Relaxed structures: P63/mmc MoTe2(0001) on Pbcn MgTe2O5(010)

4 cells of MoTe2(0001) on 1 of MgTe2O5(010), with [1-100] along [001]; the film is strained by +1.8% and −3.3% in the plane and +0.9% along its normal. The learned potential PET-MAD placed the film on the substrate, for up to three pairs of terminations. DFT then relaxed up to 6 Å on each side of the interface, with the rest of the substrate held and the rest of the film rigid, and the same atoms of each slab alone.

The interface (8 Mg, 16 Mo, 40 O and 48 Te atoms), relaxed in r2SCAN+rVV10:
112
Lattice="5.9394 0 0 0 7.2171 0 0 0 61.44" pbc="T T F"
O 0.073 1.145 6.73
O 2.891 6.09 6.734
O 1.482 3.613 6.781
Mg 4.453 0.007 7.085
Te 0.037 2.694 7.747
Te 2.926 4.534 7.74
O 4.997 5.818 8.35
O 3.909 1.411 8.354
O 1.053 2.221 9.28
O 1.913 4.995 9.28
Te 2.944 0.961 9.896
Te 0.027 6.255 9.893
O 4.457 0.005 10.822
O 3.236 2.546 10.833
O 5.671 4.669 10.829
Mg 1.484 3.606 10.887
Mg 4.455 3.609 12.12
O 1.485 0 12.173
O 0.295 2.534 12.22
O 2.674 4.683 12.22
Te 0.035 0.96 13.163
Te 2.935 6.257 13.163
O 4.059 2.232 13.688
O 4.85 4.985 13.688
O 1.09 1.376 14.65
O 1.88 5.841 14.65
Te 3.004 2.648 15.175
Te 5.905 4.569 15.175
O 3.265 1.075 16.118
O 5.644 6.142 16.118
Mg 1.485 0 16.218
O 4.455 3.609 16.165
Mg 4.455 0 17.414
O 0.295 1.075 17.513
O 1.485 3.609 17.467
O 2.674 6.142 17.513
Te 0.035 2.648 18.456
Te 2.935 4.569 18.456
O 4.059 1.376 18.981
O 4.85 5.841 18.981
O 1.09 2.232 19.943
O 1.88 4.985 19.943
Te 3.004 0.96 20.468
Te 5.905 6.257 20.468
O 3.265 2.534 21.411
O 5.644 4.683 21.411
O 4.455 0 21.458
Mg 1.485 3.609 21.511
Mg 4.456 3.604 22.736
O 0.277 2.534 22.809
O 2.694 4.676 22.815
O 1.49 7.216 22.821
Te 5.928 0.959 23.747
Te 2.992 6.258 23.74
O 4.017 2.222 24.334
O 4.903 4.979 24.324
O 0.95 1.411 25.283
O 2.045 5.817 25.288
Te 3.013 2.699 25.856
Te 5.901 4.539 25.857
Mg 1.496 0.004 26.592
O 4.46 3.614 26.809
O 5.801 6.116 26.81
O 3.093 1.148 26.852
Te 4.676 1.593 29.698
Te 1.694 3.404 29.693
Te 4.65 5.206 29.718
Te 1.697 7.006 29.737
Mo 0.724 1.611 31.51
Mo 3.697 3.393 31.506
Mo 0.721 5.193 31.506
Mo 3.715 7.017 31.515
Te 4.668 1.601 33.32
Te 1.695 3.402 33.312
Te 4.662 5.199 33.313
Te 1.691 7.009 33.301
Te 0.758 1.594 36.823
Te 3.728 3.398 36.823
Te 0.758 5.203 36.823
Te 3.728 7.007 36.823
Mo 4.693 1.593 38.63
Mo 1.723 3.398 38.63
Mo 4.693 5.202 38.63
Mo 1.723 7.006 38.63
Te 0.757 1.594 40.437
Te 3.727 3.398 40.437
Te 0.757 5.202 40.437
Te 3.727 7.007 40.437
Te 4.69 1.598 44.005
Te 1.72 3.403 44.005
Te 4.69 5.207 44.005
Te 1.72 7.011 44.005
Mo 0.754 1.599 45.811
Mo 3.724 3.403 45.811
Mo 0.754 5.208 45.811
Mo 3.724 7.012 45.811
Te 4.692 1.597 47.619
Te 1.722 3.401 47.619
Te 4.692 5.205 47.619
Te 1.722 7.009 47.619
Te 0.785 1.589 51.121
Te 3.754 3.394 51.121
Te 0.785 5.198 51.121
Te 3.754 7.002 51.121
Mo 4.719 1.59 52.925
Mo 1.749 3.394 52.925
Mo 4.719 5.198 52.925
Mo 1.749 7.003 52.925
Te 0.784 1.589 54.723
Te 3.754 3.393 54.723
Te 0.784 5.198 54.723
Te 3.754 7.002 54.723

The strained slab of P63/mmc MoTe2(0001) alone (16 Mo and 32 Te atoms), relaxed in r2SCAN+rVV10:
48
Lattice="5.9394 0 0 0 7.2171 0 0 0 38.4" pbc="T T F"
Te 4.678 1.581 6.699
Te 1.709 3.384 6.698
Te 4.679 5.189 6.699
Te 1.709 6.993 6.699
Mo 0.738 1.583 8.499
Mo 3.708 3.387 8.5
Mo 0.741 5.192 8.5
Mo 3.71 6.995 8.499
Te 4.675 1.582 10.303
Te 1.705 3.385 10.303
Te 4.677 5.191 10.302
Te 1.706 6.996 10.302
Te 0.749 1.576 13.802
Te 3.719 3.38 13.802
Te 0.749 5.185 13.802
Te 3.719 6.989 13.802
Mo 4.684 1.575 15.608
Mo 1.714 3.38 15.608
Mo 4.684 5.184 15.608
Mo 1.714 6.988 15.608
Te 0.748 1.576 17.415
Te 3.718 3.38 17.415
Te 0.748 5.184 17.415
Te 3.718 6.989 17.415
Te 4.681 1.581 20.983
Te 1.711 3.385 20.983
Te 4.681 5.189 20.983
Te 1.711 6.993 20.983
Mo 0.746 1.581 22.79
Mo 3.715 3.385 22.79
Mo 0.746 5.19 22.79
Mo 3.715 6.994 22.79
Te 4.683 1.579 24.597
Te 1.713 3.383 24.597
Te 4.683 5.187 24.597
Te 1.713 6.991 24.597
Te 0.776 1.571 28.1
Te 3.746 3.376 28.1
Te 0.776 5.18 28.1
Te 3.746 6.984 28.1
Mo 4.71 1.572 29.903
Mo 1.741 3.376 29.903
Mo 4.71 5.18 29.903
Mo 1.741 6.984 29.903
Te 0.775 1.571 31.702
Te 3.745 3.375 31.702
Te 0.775 5.18 31.702
Te 3.745 6.984 31.702
